Relaxed structures: amorphous SiO2/HfO2 with an oxide layer of 50% Mo and 50% Pa

Each slab has the added oxide between SiO2 below and HfO2 above. Learned potentials melted, quenched and relaxed it. DFT then relaxed only its middle, for up to 12 steps.

A slab (Hf24Mo4O118Pa4Si24), relaxed in r2SCAN:
174
Lattice="10.5 0 0 0 10.5 0 0 0 30" pbc="T T F"
O 3.78 10.468 5.116
O 1.109 0.936 5.195
O 9.047 0.356 5.406
O 6.567 9.819 5.375
O 8.426 7.992 5.533
Si 2.573 0.771 5.876
Si 8.095 9.594 5.907
Si 10.237 1.318 6.03
O 10.096 2.97 6.04
O 6.473 6.124 6.032
Si 5.128 10.182 6.04
O 3.135 2.263 6.214
O 8.878 5.301 6.279
Si 7.968 6.648 6.389
O 5.051 3.951 6.559
O 5.435 1.147 6.722
O 4.681 8.892 6.925
Si 4.541 2.48 7.01
Si 9.962 4.317 7.002
Si 5.628 5.337 7.183
O 0.673 5.413 7.282
O 2.347 10.496 7.311
O 8.275 9.634 7.52
O 10.433 0.871 7.585
O 2.32 7.533 7.7
O 4.578 6.407 7.79
Si 3.906 7.888 7.939
O 7.896 7.128 7.958
Si 0.96 6.769 8.176
O 10.276 7.886 8.163
Si 1.273 0.52 8.416
O 9.624 3.639 8.449
O 6.603 4.826 8.381
Si 8.754 8.41 8.472
O 4.354 2.448 8.617
O 1.866 1.83 9.181
O 4.289 8.384 9.422
O 0.939 9.882 9.515
O 1.226 6.233 9.657
Si 3.179 2.602 9.761
Si 9.359 3.761 10.04
Si 6.71 5.152 9.968
O 8.913 8.942 9.988
O 2.76 4.134 10.203
O 8.277 4.935 10.328
O 6.278 6.697 10.273
O 8.852 2.338 10.607
Si 5.186 7.826 10.643
Si 10.375 9.385 10.648
Si 1.505 5.056 10.714
O 0.222 4.094 10.818
O 5.797 4.158 10.867
O 3.693 1.918 11.151
O 5.938 9.126 11.293
O 0.465 8.173 11.514
O 10.124 0.161 11.578
O 4.182 7.315 11.801
Si 9.074 1.341 11.866
O 7.613 0.633 12.025
O 1.609 5.857 12.13
Si 6.984 9.704 12.419
O 3.073 10.17 12.52
Si 3.077 1.286 12.561
Si 0.64 7.065 12.681
O 1.637 1.959 12.826
Pa 5.531 3.644 12.943
O 7.961 8.531 12.882
O 9.544 2.11 13.192
O 7.18 4.904 13.174
O 9.735 6.477 13.213
Pa 4.137 8.58 13.506
O 4.25 1.764 13.616
O 5.906 10.11 13.596
O 1.374 7.833 13.936
O 4.519 4.82 14.023
Pa 7.814 6.686 14.094
O 5.854 7.295 14.173
Mo 0.534 2.468 14.405
O 6.464 2.29 14.643
O 0.377 4.168 14.616
O 3.392 7.244 14.985
Mo 5.543 0.871 15.148
O 2.107 2.208 15.266
O 4.099 9.84 15.27
Si 1.73 7.402 15.519
O 10.131 1.8 15.823
O 8.048 8.108 15.798
O 1.886 5.8 16.01
O 0.019 7.181 16.017
O 6.758 0.007 16.087
O 6.631 5.255 16.18
O 9.087 5.035 16.261
O 10.169 9.714 16.256
Pa 4.507 5.907 16.352
O 4.512 1.386 16.547
O 4.028 3.969 16.453
Si 9.485 8.327 16.561
O 2.15 8.415 16.708
Mo 0.274 5.141 16.775
Hf 2.871 2.574 17.141
O 5.402 7.774 17.062
O 1.073 3.641 17.28
Hf 3.441 9.777 17.32
O 2.038 0.666 17.415
Hf 10.434 0.687 17.549
Hf 6.84 8.996 17.529
Mo 7.371 4.515 17.758
O 8.595 3.233 18.12
O 8.833 8.279 18.055
O 5.297 10.098 18.274
O 0.118 5.875 18.379
O 3.758 5.952 18.362
O 8.674 0.447 18.481
O 5.92 3.768 18.469
O 7.707 5.804 18.804
O 0.361 9.644 19.12
O 0.353 2.042 19.208
O 3.298 2.473 19.174
O 3.209 9.28 19.318
O 6.979 8.901 19.666
Hf 8.937 9.377 19.905
Hf 8.893 2.313 19.978
O 7.009 2.03 20.07
Hf 5.18 2.547 20.209
Hf 5.1 9.394 20.238
Hf 3.418 5.928 20.255
O 1.791 4.582 20.441
Hf 0.168 5.869 20.429
Hf 1.713 2.452 20.542
O 1.786 7.171 20.473
Hf 1.613 9.268 20.548
O 9.584 4.109 20.824
O 9.685 7.683 20.841
O 4.653 0.71 20.905
O 4.435 4.251 20.924
O 4.435 7.598 20.904
O 9.341 0.573 20.959
O 2.002 0.623 21.074
O 0.47 2.403 22.52
O 5.723 2.404 22.526
O 0.473 5.899 22.518
O 5.722 5.905 22.526
O 0.472 9.401 22.52
O 5.726 9.4 22.524
O 3.198 2.406 22.722
O 8.443 2.405 22.713
O 3.196 5.907 22.72
O 8.445 5.907 22.713
O 3.195 9.408 22.722
O 8.447 9.405 22.714
Hf 4.311 0.656 23.013
Hf 9.56 0.656 23.002
Hf 4.312 4.158 23.011
Hf 9.56 4.155 23
Hf 4.309 7.658 23.012
Hf 9.562 7.655 23.001
Hf 1.724 2.405 24.106
Hf 6.977 2.403 24.108
Hf 1.724 5.903 24.106
Hf 6.979 5.905 24.107
Hf 1.722 9.404 24.107
Hf 6.979 9.402 24.108
O 0.431 0.655 24.475
O 2.871 0.656 24.537
O 5.685 0.654 24.482
O 8.127 0.654 24.529
O 0.43 4.156 24.474
O 2.872 4.156 24.534
O 5.684 4.158 24.483
O 8.125 4.155 24.526
O 0.43 7.655 24.475
O 2.87 7.656 24.535
O 5.683 7.66 24.482
O 8.127 7.654 24.531

A slab (Hf24Mo4O118Pa4Si24), relaxed in r2SCAN:
174
Lattice="10.5 0 0 0 10.5 0 0 0 30" pbc="T T F"
O 0.8 4.905 5.132
O 2.121 7.28 5.116
O 3.674 9.359 5.421
O 4.831 1.484 5.526
O 0.813 2.128 5.477
O 10.127 7.461 5.487
O 3.021 3.514 5.593
Si 0.868 6.426 5.7
O 6.137 9.443 5.756
Si 1.425 3.586 5.88
O 0.05 10.174 5.89
Si 4.831 10.38 6
Si 3.241 7.932 6.088
Si 4.372 2.923 6.281
O 5.405 4.219 6.266
O 4.287 6.705 6.272
Si 9.913 8.779 6.441
O 6.742 6.724 6.509
Si 0.687 0.964 6.627
O 8.355 8.876 6.67
Si 6.857 8.357 6.752
Si 5.452 5.758 6.879
O 1.055 6.288 7.318
O 2.126 0.716 7.37
O 1.073 3.748 7.456
O 2.691 8.242 7.605
O 4.603 10.493 7.592
O 4.023 2.496 7.824
O 10.264 1.556 7.851
O 0.096 8.623 7.903
Si 3.498 0.993 8.222
Si 1.317 7.613 8.208
O 6.269 8.581 8.238
O 5.309 5.519 8.486
Si 0.381 2.865 8.61
O 1.584 2.488 9.649
O 9.67 3.32 9.632
O 1.44 7.194 9.746
O 3.539 0.799 9.792
Si 6.003 8.779 9.815
Si 5.712 5.837 9.997
O 4.569 9.208 10.319
O 6.882 4.772 10.366
O 6.298 7.275 10.381
O 7.133 9.798 10.383
O 4.416 5.543 10.948
O 8.928 1.071 10.988
Si 9.455 2.606 11.098
Si 3.506 10.297 11.138
Si 1.392 7.918 11.174
Si 1.85 2.356 11.263
O 2.308 9.175 11.282
O 10.367 8.293 11.517
Si 7.823 0.069 11.597
O 2.797 3.613 11.711
O 2.493 1.035 11.878
O 0.361 2.636 11.893
Si 6.964 4.183 11.851
O 8.311 3.346 11.983
Si 4.13 4.402 12.052
O 5.502 3.522 12.187
O 1.793 6.783 12.319
O 6.772 0.9 12.533
O 4.439 10.194 12.574
O 8.409 9.494 12.661
O 7.027 5.405 12.942
Si 9.544 8.396 12.886
O 8.973 6.878 13.183
Si 5.528 0.438 13.443
O 3.798 5.156 13.514
Mo 2.198 6.028 13.912
O 4.819 1.845 14.052
O 10.372 8.663 14.231
O 0.961 4.946 14.345
Mo 7.908 6.03 14.429
O 9.971 1.828 14.585
O 8.517 4.383 14.895
O 5.97 10.223 14.86
O 2.325 7.23 15.15
O 7.664 7.914 15.193
O 6.272 5.853 15.275
O 2.973 3.251 15.646
Mo 4.281 2.189 15.734
O 9.506 6.374 15.867
Mo 9.925 1.127 16.102
Hf 9.754 8.431 16.118
O 8.649 10.242 16.105
O 0.716 10.145 16.215
O 4.301 8.526 16.359
O 3.717 0.691 16.479
Pa 6.495 9.104 16.614
O 5.589 3.023 16.673
Pa 9.775 4.447 16.756
O 8.598 2.204 16.99
O 1.28 4.964 17.035
Hf 5.956 5.034 17.011
Pa 2.567 9.272 17.004
O 0.678 2.122 17.059
O 3.977 5.31 17.179
O 0.722 7.951 17.519
O 7.93 5.004 17.621
O 6.167 7.085 17.655
O 8.324 8.282 17.666
Si 2.643 4.717 17.825
O 6.862 0.341 18.569
O 2.66 3.292 18.627
O 5.02 9.282 18.664
O 2.307 0.257 18.761
O 9.925 5.737 18.91
O 9.937 0.511 19.011
Hf 8.265 1.641 18.984
O 9.897 3.165 18.973
Hf 7.996 6.799 19.023
O 2.714 8.229 18.991
O 5.983 5.222 19.121
Hf 1.105 1.899 19.153
O 2.551 5.704 19.181
Pa 4.688 7.216 19.393
Hf 0.879 7.19 19.464
O 9.47 8.014 19.916
O 6.721 7.948 20.13
O 7.736 3.001 20.366
Hf 6.099 9.929 20.367
Hf 9.828 4.468 20.566
Hf 2.825 9.816 20.56
O 4.492 3.18 20.713
Hf 2.868 4.268 20.695
Hf 9.916 9.795 20.667
O 1.123 3.24 20.767
Hf 6.174 4.158 20.755
O 8.034 0.284 20.939
O 8.078 5.614 20.941
O 1.143 8.629 20.864
O 4.498 0.504 21.031
O 1.072 0.635 21.033
O 4.368 8.48 21.005
O 0.868 5.813 21.084
O 4.457 5.753 21.102
O 2.752 4.636 22.716
O 6.249 4.638 22.718
O 9.751 4.633 22.72
O 2.751 9.884 22.732
O 6.25 9.886 22.732
O 9.75 9.882 22.73
O 2.752 1.91 22.919
O 6.254 1.91 22.921
O 9.752 1.905 22.924
O 2.751 7.162 22.916
O 6.256 7.162 22.921
O 9.754 7.16 22.917
Hf 1.003 0.796 23.215
Hf 4.502 0.797 23.215
Hf 8.001 0.796 23.217
Hf 1.002 6.048 23.201
Hf 8.004 6.048 23.205
Hf 4.502 6.05 23.201
Hf 2.753 3.387 24.301
Hf 6.253 3.386 24.302
Hf 9.753 3.382 24.303
Hf 2.752 8.629 24.311
Hf 6.254 8.631 24.312
Hf 9.754 8.628 24.311
O 1.003 2.238 24.733
O 4.503 2.239 24.732
O 8.003 2.237 24.737
O 1.005 4.677 24.672
O 4.499 4.678 24.672
O 7.998 4.675 24.674
O 1.002 7.482 24.732
O 4.502 7.483 24.731
O 8.008 7.482 24.735
O 1.002 9.924 24.687
O 4.501 9.924 24.687
O 7.998 9.922 24.688

A slab (Hf24Mo4O118Pa4Si24), relaxed in r2SCAN:
174
Lattice="10.5 0 0 0 10.5 0 0 0 30" pbc="T T F"
O 8.537 1.519 5.127
O 7.318 6.586 5.229
O 7.627 9.33 5.164
O 8.149 4.062 5.402
O 9.685 7.836 5.359
O 0.241 3.421 5.47
O 1.026 5.926 5.634
Si 9.214 2.897 5.787
O 5.529 4.662 5.774
Si 8.112 7.9 5.794
Si 7.677 0.293 5.858
O 2.837 4.144 6.021
Si 7.079 5.138 5.964
Si 0.442 7.311 6.212
O 6.146 0.677 6.292
Si 1.261 4.443 6.271
O 1.574 8.473 6.478
Si 4.309 4.074 6.7
O 4.557 2.524 7.012
O 8.451 0.153 7.276
O 9.367 2.627 7.384
O 7.882 7.853 7.415
Si 5.653 1.527 7.611
O 7.405 5.312 7.556
O 10.353 6.924 7.663
O 3.285 7.091 7.776
O 0.984 4.418 7.891
Si 2.449 8.462 7.862
Si 8.473 1.536 8.144
O 4.376 4.827 8.134
O 7.002 2.208 8.214
O 3.362 9.729 8.21
Si 7.291 6.694 8.404
O 5.745 7.101 8.552
Si 4.351 6.326 8.71
O 5.28 0.607 8.88
O 1.383 8.535 9.081
Si 0.32 7.345 9.198
Si 0.991 4.541 9.487
Si 4.074 10.277 9.518
O 8.98 1.215 9.651
O 1.104 6.102 9.831
O 7.744 6.425 9.889
O 10.051 4.014 10.007
O 3.085 0.83 10.251
O 3.928 6.455 10.268
O 9.773 7.769 10.344
O 2.133 3.923 10.481
O 4.475 9.059 10.524
Si 8.641 6.913 11.126
Si 8.561 1.276 11.213
Si 4.179 7.652 11.332
O 7.057 0.75 11.469
Si 9.592 4.09 11.565
Si 3.231 1.178 11.814
O 8.659 2.801 11.793
O 8.944 5.529 11.898
O 9.588 0.317 12.049
O 4.731 1.775 12.074
Si 1.944 3.778 12.111
O 5.46 7.247 12.231
O 7.979 7.924 12.172
O 2.882 7.793 12.306
O 2.156 2.201 12.378
O 0.404 4.057 12.512
O 3.023 10.324 12.612
Mo 6 0.82 13.091
Si 6.647 7.936 13.09
O 2.88 4.576 13.165
O 6.216 9.497 13.248
Si 2.417 9.006 13.282
O 0.794 9.165 13.286
Si 10.146 10.282 13.449
O 7.149 1.707 13.927
O 0.344 1.148 14.172
O 4.646 0.728 14.441
O 6.921 7.304 14.538
O 9.069 9.842 14.559
O 10.001 6.649 14.826
O 3.01 8.929 14.783
O 4.599 6.234 14.959
O 5.143 3.262 15.216
Pa 3.357 4.715 15.264
Mo 0.806 1.677 15.832
O 1.566 3.265 15.77
O 6.298 9.876 15.892
O 1.913 6.187 16.059
Pa 4.165 10.139 16.164
O 2.009 0.574 16.366
Mo 0.159 6.594 16.369
Pa 6.113 6.679 16.454
Pa 8.18 9.886 16.517
O 7.274 1.8 16.589
O 7.084 4.577 16.617
Mo 6.113 3.076 16.73
O 9.944 1.377 16.931
O 10.154 8.284 17.044
O 4.662 1.504 17.145
O 4.509 4.819 17.13
O 9.936 5.142 17.083
O 7.568 7.989 17.144
O 4.645 8.187 17.111
O 8.561 10.162 18.644
O 5.946 3.12 18.739
O 3.364 10.079 18.726
O 5.947 6.527 18.823
O 0.656 3.052 18.934
O 8.653 3.102 18.922
O 0.699 6.639 18.89
O 5.85 10.094 18.941
O 3.432 3.092 19.031
O 3.43 6.596 19.024
O 8.715 6.554 19.03
O 0.531 10.124 19.018
Hf 4.508 1.319 19.229
Hf 9.865 1.411 19.238
Hf 9.806 4.806 19.219
Hf 4.529 8.344 19.23
Hf 9.889 8.287 19.21
Hf 4.465 4.86 19.27
Hf 7.249 3.097 20.423
Hf 7.257 6.587 20.428
Hf 1.937 10.09 20.439
Hf 7.198 10.1 20.418
Hf 1.97 3.089 20.468
Hf 1.972 6.601 20.464
O 8.351 1.294 20.627
O 8.341 8.431 20.581
O 3.061 1.27 20.678
O 8.331 4.813 20.723
O 3.077 8.409 20.678
O 5.811 1.42 20.84
O 3.054 4.848 20.761
O 5.811 4.804 20.835
O 0.545 1.377 20.915
O 0.548 4.853 20.871
O 0.558 8.308 20.899
O 5.819 8.292 20.855
O 6.945 3.091 22.549
O 6.942 10.101 22.547
O 1.697 3.086 22.57
O 1.696 6.59 22.572
O 6.943 6.595 22.551
O 1.697 10.093 22.571
O 4.413 6.594 22.749
O 4.416 3.093 22.753
O 9.67 3.087 22.757
O 9.67 6.591 22.759
O 4.413 10.094 22.751
O 9.67 10.09 22.755
Hf 5.533 1.344 23.032
Hf 5.532 4.844 23.032
Hf 5.53 8.345 23.03
Hf 0.288 1.339 23.052
Hf 0.285 4.839 23.054
Hf 0.286 8.342 23.054
Hf 8.193 3.089 24.138
Hf 8.193 6.592 24.139
Hf 8.193 10.093 24.136
Hf 2.952 3.09 24.151
Hf 2.952 6.592 24.152
Hf 2.952 10.092 24.152
O 1.657 1.343 24.529
O 6.901 1.348 24.508
O 1.655 4.841 24.528
O 6.9 4.846 24.506
O 1.656 8.343 24.529
O 6.901 8.351 24.501
O 4.101 1.341 24.569
O 9.343 1.338 24.57
O 4.099 4.843 24.567
O 9.339 4.839 24.57
O 4.1 8.342 24.568
O 9.34 8.342 24.571

A slab (Hf24Mo4O118Pa4Si24), relaxed in r2SCAN:
174
Lattice="10.5 0 0 0 10.5 0 0 0 30" pbc="T T F"
O 0.289 7.352 5.065
O 8.168 8.371 5.064
O 7.539 0.433 5.223
O 5.524 9.154 5.195
O 8.546 5.795 5.273
O 2.95 8.216 5.27
O 7.878 3.098 5.599
Si 9.219 7.242 5.598
Si 7.068 9.426 5.665
O 3.415 0.221 5.925
Si 4.06 9.236 5.924
O 9.895 1.526 5.992
O 10.325 4.081 5.97
Si 1.636 7.568 5.991
Si 8.265 1.59 6.1
O 1.94 2.366 6.118
Si 8.732 4.411 6.091
Si 0.412 2.685 6.535
O 2.099 6.208 6.764
Si 2.875 1.327 6.969
O 9.375 7.399 7.215
O 1.203 8.597 7.181
O 7.112 9.356 7.297
O 4.313 8.902 7.476
O 4.19 2.051 7.615
O 8.316 4.594 7.635
O 7.849 1.303 7.679
O 9.588 9.929 7.929
Si 10.303 8.498 7.979
O 1.874 0.763 8.159
O 0.317 2.795 8.164
O 5.764 4.244 8.164
O 3.12 4.274 8.189
Si 2.657 5.803 8.239
Si 8.041 10.284 8.264
Si 4.426 3.384 8.518
O 3.954 6.67 8.694
Si 7.238 4.336 8.835
Si 4.064 8.262 8.925
Si 1.04 1.771 9.185
O 1.555 6.097 9.36
O 0.07 8.149 9.555
O 2.678 8.562 9.745
O 7.273 2.968 9.76
O 5.308 8.695 9.829
O 7.702 9.911 9.782
O 7.4 5.573 9.9
O 1.946 2.72 10.144
O 4.667 3.036 10.083
Si 1.46 7.538 10.13
O 0.022 1.014 10.197
O 5.677 0.765 10.437
Si 6.266 9.777 10.54
Si 6.02 2.331 10.628
Si 7.18 5.698 11.511
Si 1.669 3.291 11.647
O 1.534 7.127 11.694
Si 10.3 1.153 11.818
O 0.526 4.453 11.777
O 5.604 5.67 11.858
O 6.43 9.274 12.037
O 8.94 1.974 12.132
O 7.907 7.055 12.144
O 6.383 2.586 12.183
O 3.041 3.982 12.178
O 8.095 4.543 12.228
O 1.07 1.982 12.435
O 10.208 10.15 12.395
Si 7.853 2.995 12.765
Pa 3.685 5.871 12.871
Pa 10.493 6.114 13.005
Si 7.113 8.232 13.071
O 3.636 7.779 13.709
Si 9.787 9.474 13.819
O 8.211 9.108 13.852
O 1.853 5.633 14.032
O 6.093 7.509 14.045
O 0 8.019 13.975
O 7.904 3.002 14.364
O 9.653 5.15 14.538
O 4.151 5.021 14.81
O 5.233 9.996 14.931
O 10.081 0.068 14.956
Mo 4.556 8.492 15.212
Hf 8.611 4.079 15.855
Mo 2.819 5.087 16.08
O 3.007 8.849 16.078
O 1.989 3.606 16.467
O 1.591 6.368 16.544
O 5.443 7.524 16.525
O 6.891 4.686 16.62
O 9.875 2.759 16.689
Hf 10.097 0.706 16.79
O 8.944 6.119 16.87
O 1.544 1.031 17.3
O 0.242 9.204 17.294
O 8.136 0.346 17.39
O 3.896 5.216 17.447
Hf 6.867 6.467 17.4
Pa 0.008 7.16 17.745
O 8.032 8.226 17.883
Hf 2.364 9.762 17.889
O 4.339 9.688 18.042
Hf 0.964 2.955 18.366
O 0.005 4.759 18.698
Mo 7.744 9.804 18.788
O 10.188 1.544 18.965
O 1.767 7.987 18.994
O 2.772 2.837 19.287
O 6.233 6.065 19.253
O 6.456 0.581 19.516
O 6.089 3.274 19.484
Pa 4.456 4.446 19.708
O 9.528 6.921 19.746
O 2.774 0.091 19.785
O 6.463 8.654 19.785
O 9.137 9.896 19.8
Hf 4.751 9.838 19.918
O 2.758 5.635 19.957
Hf 9.783 4.672 20.594
O 0.602 3.176 20.746
O 8.428 3.162 20.847
Hf 2.391 7.298 20.864
O 4.221 8.137 20.895
Hf 9.754 1.503 20.959
Hf 2.761 1.706 21.032
Hf 6.422 2.057 21.055
Hf 6.315 7.06 21.061
O 4.41 3.053 21.334
Mo 9.628 7.669 21.407
O 0.649 8.564 21.378
O 4.609 0.634 21.532
O 4.895 5.722 21.55
O 1.014 0.755 21.647
O 8.171 5.918 21.569
O 0.638 6 21.564
O 7.962 0.786 21.656
O 8.101 8.447 21.705
O 2.761 1.848 23.234
O 6.257 1.845 23.232
O 9.76 1.843 23.232
O 2.753 7.096 23.228
O 6.26 7.094 23.23
O 9.762 7.093 23.23
O 2.758 4.57 23.423
O 6.26 4.568 23.424
O 9.76 4.565 23.419
O 2.76 9.822 23.425
O 6.259 9.818 23.422
O 9.76 9.817 23.421
Hf 1.01 0.438 23.715
Hf 4.51 0.438 23.716
Hf 8.01 0.435 23.714
Hf 1.008 5.687 23.712
Hf 4.509 5.685 23.711
Hf 8.011 5.685 23.712
Hf 2.759 3.102 24.816
Hf 6.259 3.1 24.815
Hf 9.76 3.101 24.814
Hf 9.76 8.35 24.813
Hf 2.758 8.35 24.812
Hf 6.259 8.351 24.812
O 1.01 1.81 25.188
O 4.51 1.811 25.189
O 8.009 1.809 25.184
O 1.007 4.252 25.241
O 4.509 4.252 25.241
O 8.011 4.251 25.242
O 1.009 7.059 25.186
O 4.505 7.06 25.179
O 8.011 7.059 25.182
O 1.008 9.501 25.242
O 4.51 9.501 25.241
O 8.008 9.5 25.241

A slab (Hf24Mo4O118Pa4Si24), relaxed in r2SCAN:
174
Lattice="10.5 0 0 0 10.5 0 0 0 30" pbc="T T F"
O 8.62 4.161 5.046
O 5.714 4.137 5.238
O 0.747 5.16 5.204
O 2.702 7.331 5.331
O 5.277 7.773 5.518
O 3.892 2.138 5.666
Si 7.195 4.681 5.716
O 7.341 6.293 5.655
O 3.81 9.864 5.843
Si 10.064 4.243 5.865
Si 2.022 5.938 5.921
O 3.202 4.806 5.954
Si 4.367 3.67 6.089
Si 3.845 8.242 6.086
O 0.061 2.708 6.215
O 7.486 8.92 6.304
Si 6.628 7.547 6.372
O 9.301 0.423 6.484
Si 3.911 0.792 6.624
Si 8.727 9.537 7.135
O 9.757 8.275 7.217
Si 9.943 1.676 7.339
O 7.202 4.192 7.254
O 9.688 4.899 7.317
O 1.394 6.51 7.303
O 2.667 0.768 7.635
O 5.21 1.019 7.62
O 4.679 3.568 7.678
O 3.847 7.892 7.69
O 6.277 7.185 7.939
Si 0.535 7.675 8.024
Si 8.517 4.153 8.174
O 8.979 2.593 8.29
O 1.433 8.998 8.268
O 0.371 0.977 8.47
Si 5.148 2.332 8.607
O 8.257 10.079 8.586
Si 1.675 0.043 8.671
Si 4.896 7.31 8.796
O 6.549 2.578 9.392
O 10.493 7.074 9.422
O 8.258 4.993 9.486
O 4.28 5.958 9.476
O 4.049 2.238 9.787
O 5.053 8.373 10.011
O 2.309 0.086 10.134
Si 8.438 9.98 10.217
O 10.018 9.982 10.635
O 1.845 5.732 10.682
O 7.704 0.769 10.904
Si 7.041 2.249 10.916
Si 3.447 5.693 10.868
Si 0.45 6.525 10.87
O 7.923 8.576 10.894
Si 8.386 4.96 11.082
Si 4.18 2.674 11.344
O 8.042 3.415 11.481
O 3.867 4.258 11.496
O 9.88 5.453 11.465
O 7.335 6.061 11.646
Si 4.632 8.304 11.588
Si 2.704 0.202 11.686
O 5.695 2.317 11.834
O 3.766 6.959 11.831
O 0.531 7.823 11.856
Si 0.129 9.394 12.031
O 3.905 9.67 12.002
O 3.133 1.707 12.117
Si 7.403 7.619 12.115
O 5.94 8.162 12.507
O 1.412 10.242 12.519
O 9.534 9.687 13.172
O 8.225 7.65 13.513
Mo 8.632 9.079 14.726
O 3.729 6.216 14.937
O 7.005 9.663 14.938
O 9.826 5.566 15.377
O 9.49 0.076 15.496
O 5.952 4.787 15.698
O 3.796 2.737 16
O 2.373 9.933 16.037
O 8.909 7.993 16.102
Mo 4.847 6.114 16.185
O 5.94 7.58 16.35
O 5.76 0.988 16.46
O 0.737 2.493 16.729
Mo 9.758 6.233 16.908
O 7.85 2.699 17.035
Pa 9.484 1.382 17.148
Pa 2.607 1.613 17.131
O 0.748 7.828 17.076
Pa 5.981 9.623 17.096
Pa 5.744 3.09 17.186
O 3.497 7.658 17.178
Mo 2.188 8.791 17.39
O 8.205 5.653 17.611
O 4.362 5.115 17.68
O 0.525 5.307 17.741
O 0.802 0.193 17.847
O 7.862 10.39 17.814
O 3.979 10.186 17.932
O 4.239 2.295 18.389
O 6.227 3.92 19.344
O 9.475 1.365 19.423
O 2.105 9.031 19.353
O 6.056 9.229 19.428
O 9.582 6.622 19.534
O 6.122 1.226 19.603
O 2.426 3.969 19.591
O 9.508 4.081 19.622
O 2.519 6.475 19.579
O 5.989 6.458 19.556
O 2.46 1.13 19.663
Hf 4.204 5.373 19.81
Hf 7.836 5.415 19.751
O 9.505 9.349 19.763
Hf 4.352 0.255 19.906
Hf 0.775 5.329 19.852
Hf 0.677 0.075 19.953
Hf 7.801 0.065 19.961
Hf 2.48 2.69 21.104
Hf 6.081 2.752 21.068
Hf 9.499 2.771 21.113
Hf 2.478 7.888 21.094
Hf 6.005 7.885 21.057
Hf 9.539 7.898 21.128
O 0.684 1.591 21.33
O 4.298 1.67 21.35
O 4.252 6.838 21.331
O 7.774 6.823 21.277
O 7.823 1.586 21.364
O 4.348 4.148 21.449
O 0.775 6.784 21.377
O 4.197 9.379 21.405
O 7.717 4.146 21.506
O 0.756 4.101 21.562
O 0.852 9.333 21.582
O 7.65 9.33 21.563
O 2.506 2.974 23.208
O 6.004 2.979 23.205
O 9.512 2.974 23.208
O 2.509 8.223 23.216
O 6.008 8.228 23.213
O 9.517 8.223 23.216
O 9.509 0.25 23.41
O 2.504 0.251 23.411
O 6.006 0.253 23.405
O 2.507 5.502 23.409
O 6.008 5.506 23.401
O 9.509 5.503 23.405
Hf 0.758 4.389 23.693
Hf 4.258 4.391 23.689
Hf 7.757 4.393 23.689
Hf 0.758 9.638 23.702
Hf 4.255 9.64 23.698
Hf 7.756 9.641 23.697
Hf 2.505 1.729 24.796
Hf 6.005 1.729 24.79
Hf 9.507 1.726 24.794
Hf 2.508 6.974 24.8
Hf 6.01 6.976 24.795
Hf 9.511 6.973 24.799
O 0.755 0.581 25.224
O 4.256 0.583 25.22
O 7.754 0.583 25.218
O 0.756 3.022 25.169
O 4.255 3.024 25.164
O 7.754 3.023 25.16
O 0.757 5.828 25.221
O 4.262 5.829 25.217
O 7.758 5.83 25.216
O 0.761 8.27 25.178
O 4.257 8.272 25.172
O 7.759 8.271 25.169
